Relaxed point defects in HfNF (R-3m)

Each is one defect in a periodic cell, named by the atoms that it adds and removes. Nearby atoms may have rearranged, and its site needn't be the most stable one. Unless it was free, the lattice is the bulk crystal's, which may come from another functional.

Hf in place of one N atom (F22Hf23N21, charge +3), loosely relaxed in r2SCAN:
66
Lattice="7.2452 -6.2745 0 -7.2452 -2.0915 6.0772 -1.8113 -7.3202 -6.0772" pbc="T T T"
Hf -1.804 -7.384 -5.848
F 2.073 -11.312 -5.608
Hf 3.456 -12.353 -4.273
Hf -1.707 -9.748 -4.261
F -3.14 -8.139 -4.315
Hf 1.883 -9.408 -4.202
N 1.874 -7.358 -3.898
N 0.181 -10.561 -3.809
N 3.638 -10.377 -3.796
N 5.399 -9.332 -2.284
N -1.747 -9.395 -2.24
N -5.389 -9.336 -2.218
N -3.473 -6.305 -2.21
N 0.003 -12.635 -2.132
N 0.002 -6.258 -2.094
N 1.871 -9.344 -2.026
Hf -3.625 -10.474 -1.789
Hf -5.358 -7.287 -1.836
Hf -0.131 -4.132 -1.802
Hf 0.068 -10.505 -1.719
Hf 3.686 -10.46 -1.704
Hf 1.88 -7.27 -1.708
Hf -1.763 -7.396 -1.638
F -5.454 -11.419 -0.801
F 1.873 -11.607 -0.701
F -1.736 -11.394 -0.631
F -3.588 -8.491 -0.618
F 2.079 -5.325 -0.477
F -1.778 -4.915 -0.518
F -0.202 -8.329 -0.432
F 3.925 -8.094 -0.441
F 5.256 -5.903 -0.256
F -0.765 -1.953 -0.261
F -7.237 -8.595 -0.21
F -2.214 -13.583 0.222
F 1.513 -1.635 0.214
F -2.056 -7.08 0.44
F 1.806 -7.489 0.523
F -3.77 -4.063 0.52
F 0.265 -4.095 0.455
F -3.664 -10.61 0.553
F 0.157 -10.444 0.553
F -5.399 -7.34 0.573
Hf -1.874 -11.439 1.682
Hf 0.075 -8.377 1.723
Hf 3.638 -8.372 1.739
Hf -3.659 -8.284 1.685
Hf 1.809 -5.26 1.737
Hf -5.501 -5.182 1.742
Hf -1.902 -5.282 1.773
Hf -6.987 -8.223 1.941
N -1.801 -9.321 2.022
N -0.02 -6.303 2.055
N -7.333 -6.216 2.113
N 3.567 -6.233 2.126
N 1.845 -9.39 2.192
N -3.726 -6.198 2.171
N -1.852 -3.264 2.167
N -3.641 -8.3 3.789
N -1.846 -5.308 3.92
N -5.577 -5.231 3.907
N 0.026 -8.365 4.045
Hf -1.917 -9.401 4.11
Hf -0.007 -6.2 4.161
Hf -5.292 -3.155 4.231
Hf -3.736 -6.234 4.29

Hf in place of one N atom (F22Hf23N21, charge +5, atomic moments summing to 1.6 μB), loosely relaxed in r2SCAN:
66
Lattice="7.2452 -6.2745 0 -7.2452 -2.0915 6.0772 -1.8113 -7.3202 -6.0772" pbc="T T T"
Hf -1.814 -7.206 -5.929
F -0.485 -8.162 -4.61
F -2.911 -8.084 -4.363
Hf 3.385 -12.371 -4.293
Hf -1.721 -9.864 -4.273
Hf 1.869 -9.407 -4.296
N 0.173 -10.654 -3.877
N 3.622 -10.397 -3.819
N -1.693 -9.356 -2.267
N 5.461 -9.401 -2.266
N -0.081 -6.338 -2.267
N 0.037 -12.689 -2.19
N -5.368 -9.442 -2.205
N -3.471 -6.358 -2.249
N 1.873 -9.356 -2.048
Hf 0.123 -10.548 -1.762
Hf -3.56 -10.427 -1.783
Hf -5.357 -7.349 -1.823
Hf 1.812 -7.303 -1.779
Hf -0.068 -4.211 -1.831
Hf 3.689 -10.492 -1.741
Hf -1.778 -7.385 -1.545
F -1.722 -11.418 -0.778
F 1.895 -11.61 -0.741
F 1.881 -5.278 -0.65
F -3.549 -8.532 -0.585
F -1.796 -5.093 -0.568
F -7.153 -8.614 -0.361
F -0.084 -8.242 -0.437
F 4.178 -8.216 -0.33
F -0.24 -1.923 -0.287
F -6.171 -11.177 -0.178
F 5.22 -5.926 -0.24
F -2.179 -13.511 0.169
F -3.723 -10.788 0.388
F 3.841 -4.022 0.391
F 0.11 -10.466 0.493
F -5.367 -7.354 0.51
F 1.93 -7.391 0.489
F -1.995 -7.194 0.532
F 0.174 -4.166 0.457
F -3.737 -4.14 0.577
Hf -1.837 -11.489 1.691
Hf 3.627 -8.401 1.729
Hf -3.622 -8.313 1.715
Hf 0.009 -8.339 1.688
Hf -1.988 -5.265 1.74
Hf 1.829 -5.343 1.693
Hf -5.498 -5.147 1.718
Hf -6.907 -8.216 1.785
N -1.789 -9.397 2.036
N -0.083 -6.244 2.046
N -5.295 -9.441 2.148
N 3.607 -6.301 2.126
N -7.267 -6.234 2.08
N -1.801 -3.254 2.138
N 1.772 -9.33 2.157
N -3.769 -6.257 2.16
N -3.619 -8.365 3.837
N -5.551 -5.17 3.885
N -1.985 -5.23 3.944
Hf -1.901 -9.442 4.132
N -0.048 -8.245 4.06
Hf -0.061 -6.069 4.092
Hf -5.362 -3.113 4.198
Hf -3.776 -6.295 4.263

Hf in place of one N atom (F22Hf23N21, charge +7), loosely relaxed in r2SCAN:
66
Lattice="7.2452 -6.2745 0 -7.2452 -2.0915 6.0772 -1.8113 -7.3202 -6.0772" pbc="T T T"
F 5.409 -12.253 -4.686
F -0.541 -8.117 -4.635
Hf 3.276 -12.317 -4.29
Hf 1.809 -9.325 -4.328
Hf -1.749 -9.865 -4.1
F -2.841 -8.003 -4.138
N 0.161 -10.591 -3.869
N 3.522 -10.37 -3.927
N -0.203 -6.353 -2.372
N -3.56 -6.312 -2.253
N -0.034 -12.614 -2.169
N -5.466 -9.388 -2.247
N 5.379 -9.403 -2.235
N -1.74 -9.499 -2.058
N 1.86 -9.29 -2.141
Hf -0.086 -4.224 -1.862
Hf 0.177 -10.505 -1.75
Hf 3.629 -10.488 -1.78
Hf -3.712 -10.428 -1.762
Hf -5.416 -7.328 -1.832
Hf 1.712 -7.243 -1.826
Hf -1.848 -7.342 -1.56
F 1.545 -5.303 -0.678
F 1.919 -11.454 -0.632
F -3.71 -8.414 -0.612
F -1.813 -5.18 -0.59
F 0.103 -8.107 -0.455
F -7.483 -8.665 -0.401
F -5.962 -11.184 -0.338
F -1.747 -12.406 -0.2
F 0.313 -2.159 -0.246
F 5.175 -7.515 -0.032
Hf -0.211 -0.251 0.018
F 2.474 -7.484 0.123
F -3.572 -3.575 0.208
F -3.558 -10.716 0.331
F -0.11 -10.482 0.409
F -5.558 -7.275 0.426
F 3.567 -4.202 0.365
F -1.916 -7.278 0.497
F -0.016 -4.271 0.766
Hf -1.885 -11.509 1.647
Hf -0.07 -8.432 1.602
Hf -3.67 -8.228 1.617
Hf -5.529 -5.171 1.647
Hf 3.64 -8.341 1.693
Hf -6.992 -8.186 1.708
Hf 1.789 -5.283 1.71
Hf -1.855 -5.242 1.729
N -1.906 -9.402 1.935
N 1.755 -9.352 2.038
N -3.714 -6.151 2.01
N -5.345 -9.335 2.061
N -0.019 -6.418 2.091
N 3.54 -6.254 2.133
N -7.265 -6.199 2.129
N -1.869 -3.214 2.178
N -3.688 -8.269 3.821
N -5.508 -5.219 3.81
Hf -2.054 -9.468 3.938
N -1.889 -5.229 3.905
N -0.136 -8.513 4.055
Hf -0.062 -6.231 4.129
Hf -5.374 -3.199 4.08
Hf -3.741 -6.239 4.221
F -1.585 -7.173 5.749

Hf in place of one N atom (F22Hf23N21, charge +2, atomic moments summing to 0.8 μB), loosely relaxed in r2SCAN:
66
Lattice="7.2452 -6.2745 0 -7.2452 -2.0915 6.0772 -1.8113 -7.3202 -6.0772" pbc="T T T"
F -0.284 -8.943 -5.846
Hf -1.801 -7.382 -5.807
F 2.084 -11.299 -5.621
Hf 3.438 -12.358 -4.267
Hf -1.718 -9.787 -4.254
F -3.206 -8.177 -4.324
Hf 1.903 -9.415 -4.205
N 1.871 -7.369 -3.91
N 0.198 -10.539 -3.822
N 3.66 -10.386 -3.796
N 5.406 -9.336 -2.275
N -1.75 -9.382 -2.249
N -5.386 -9.333 -2.218
N -3.486 -6.307 -2.205
N 0.011 -12.631 -2.124
N 0.001 -6.272 -2.095
N 1.875 -9.344 -2.027
Hf -3.622 -10.475 -1.804
Hf -5.371 -7.285 -1.836
Hf -0.123 -4.138 -1.814
Hf 0.057 -10.498 -1.735
Hf 3.686 -10.463 -1.707
Hf 1.884 -7.267 -1.721
Hf -1.767 -7.389 -1.647
F -5.452 -11.404 -0.794
F 1.871 -11.605 -0.701
F -1.734 -11.388 -0.633
F -3.585 -8.504 -0.612
F 2.087 -5.331 -0.474
F -1.779 -4.92 -0.52
F -0.225 -8.34 -0.428
F 3.934 -8.087 -0.437
F -0.748 -1.958 -0.259
F -7.222 -8.598 -0.235
F 5.257 -5.887 -0.247
F -2.176 -13.572 0.226
F -2.07 -7.072 0.437
F 0.271 -4.109 0.428
F 0.163 -10.448 0.547
F 1.795 -7.507 0.504
F -3.777 -4.057 0.509
F -3.653 -10.618 0.553
F -5.391 -7.339 0.56
Hf -1.869 -11.434 1.692
Hf 0.075 -8.386 1.734
Hf 3.63 -8.363 1.74
Hf -3.659 -8.281 1.695
Hf -1.889 -5.276 1.783
Hf -5.499 -5.184 1.751
Hf 1.785 -5.246 1.754
Hf -6.972 -8.216 1.931
N -1.802 -9.31 2.026
N -0.029 -6.329 2.049
N -7.337 -6.205 2.107
N 3.534 -6.234 2.125
N 1.849 -9.397 2.199
N -3.717 -6.194 2.169
N -1.888 -3.258 2.16
N -3.625 -8.3 3.796
N -1.856 -5.311 3.931
N -5.573 -5.222 3.915
Hf -1.9 -9.398 4.124
N 0.028 -8.359 4.059
Hf -0.008 -6.183 4.163
Hf -5.291 -3.143 4.237
Hf -3.739 -6.238 4.287

Hf in place of one N atom (F22Hf23N21, charge +4, atomic moments summing to 0.9 μB), loosely relaxed in r2SCAN:
66
Lattice="7.2452 -6.2745 0 -7.2452 -2.0915 6.0772 -1.8113 -7.3202 -6.0772" pbc="T T T"
Hf -1.806 -7.211 -5.918
F -0.468 -8.197 -4.649
F -2.951 -8.141 -4.405
Hf 3.469 -12.36 -4.268
Hf 1.869 -9.418 -4.296
N 0.171 -10.657 -3.878
N 3.631 -10.387 -3.796
N 5.46 -9.386 -2.262
N -1.694 -9.345 -2.284
N 0.042 -12.689 -2.194
N -5.366 -9.451 -2.196
N -3.487 -6.348 -2.21
N -0.055 -6.308 -2.223
N 1.867 -9.366 -2.034
Hf 0.119 -10.548 -1.766
Hf -3.554 -10.435 -1.79
Hf -5.357 -7.353 -1.823
Hf 1.816 -7.304 -1.786
Hf -0.067 -4.187 -1.817
Hf 3.688 -10.48 -1.724
Hf -1.772 -7.371 -1.567
F -1.71 -11.399 -0.787
F 1.874 -11.613 -0.72
F -3.544 -8.549 -0.582
F 1.921 -5.271 -0.619
F -1.794 -5.066 -0.562
F -7.175 -8.556 -0.365
F -0.095 -8.242 -0.439
F 4.166 -8.228 -0.339
F -0.252 -1.941 -0.308
F -6.145 -11.195 -0.195
F 5.219 -5.939 -0.246
F -2.288 -13.484 0.098
F -3.718 -10.815 0.38
F 0.187 -4.164 0.445
F 3.877 -4.022 0.4
F 0.107 -10.457 0.501
F -5.37 -7.364 0.523
F 1.935 -7.4 0.49
F -2.009 -7.18 0.517
F -3.743 -4.145 0.579
Hf -1.843 -11.491 1.693
Hf 3.635 -8.396 1.738
Hf -3.656 -8.317 1.714
Hf 0.006 -8.34 1.702
Hf -1.981 -5.277 1.745
Hf 1.86 -5.349 1.694
Hf -5.495 -5.148 1.724
Hf -6.965 -8.193 1.826
Hf 0.089 -2.546 1.79
N -1.809 -9.393 2.028
N -0.069 -6.238 2.024
N 3.633 -6.31 2.134
N -7.271 -6.212 2.09
N -1.8 -3.267 2.136
N -5.311 -9.469 2.151
N 1.777 -9.33 2.161
N -3.767 -6.256 2.165
N -3.63 -8.362 3.833
N -5.544 -5.169 3.894
N -1.974 -5.237 3.932
N -0.054 -8.242 4.016
Hf -1.899 -9.43 4.129
Hf -0.049 -6.094 4.087
Hf -5.371 -3.107 4.212
Hf -3.767 -6.293 4.271

Hf in place of one N atom (F22Hf23N21, charge +6, atomic moments summing to 0.8 μB), loosely relaxed in r2SCAN:
66
Lattice="7.2452 -6.2745 0 -7.2452 -2.0915 6.0772 -1.8113 -7.3202 -6.0772" pbc="T T T"
F 5.43 -12.214 -4.676
F -0.461 -8.123 -4.749
Hf 3.303 -12.395 -4.333
Hf 1.826 -9.331 -4.329
Hf -1.735 -9.841 -4.124
F -2.734 -7.992 -4.074
N 0.17 -10.573 -3.882
N 3.513 -10.428 -3.946
N -0.21 -6.364 -2.403
N -0.021 -12.594 -2.19
N -5.486 -9.407 -2.212
N 5.354 -9.423 -2.226
N -3.568 -6.337 -2.25
N -1.716 -9.492 -2.054
N 1.868 -9.3 -2.146
Hf -0.095 -4.228 -1.864
Hf 0.174 -10.51 -1.75
Hf 3.611 -10.518 -1.795
Hf -3.696 -10.411 -1.77
Hf -5.43 -7.34 -1.834
Hf 1.708 -7.244 -1.826
Hf -1.838 -7.352 -1.559
F 1.896 -11.457 -0.622
F -3.698 -8.436 -0.605
F 1.475 -5.385 -0.63
F -1.771 -5.21 -0.592
F -7.527 -8.422 -0.432
F 0.129 -8.055 -0.425
F -5.974 -11.274 -0.338
F 0.122 -2.235 -0.255
F -1.732 -12.311 -0.241
F 5.131 -7.397 0.01
Hf -0.175 -0.223 -0.01
F 2.561 -7.572 0.058
F -3.612 -10.745 0.331
F -3.555 -3.68 0.251
F -0.11 -10.435 0.412
F 3.545 -4.312 0.355
F -5.504 -7.27 0.454
F -1.92 -7.3 0.512
F -0.008 -4.279 0.808
Hf -3.669 -8.218 1.637
Hf -1.906 -11.526 1.651
Hf -0.097 -8.439 1.665
Hf 3.616 -8.372 1.709
Hf -6.983 -8.172 1.69
Hf 1.799 -5.274 1.715
Hf -5.518 -5.152 1.665
Hf -1.845 -5.215 1.727
N -1.952 -9.44 1.949
N -3.697 -6.128 2.023
N 1.738 -9.352 2.052
N -5.339 -9.339 2.065
N -0.008 -6.404 2.093
N 3.537 -6.294 2.138
N -7.263 -6.182 2.122
N -1.861 -3.177 2.176
N -3.694 -8.246 3.827
N -5.516 -5.244 3.836
N -1.878 -5.188 3.882
Hf -2.065 -9.469 3.966
N -0.176 -8.498 3.976
Hf -0.061 -6.224 4.132
Hf -5.419 -3.206 4.14
Hf -3.711 -6.213 4.216
F -1.53 -7.053 5.669
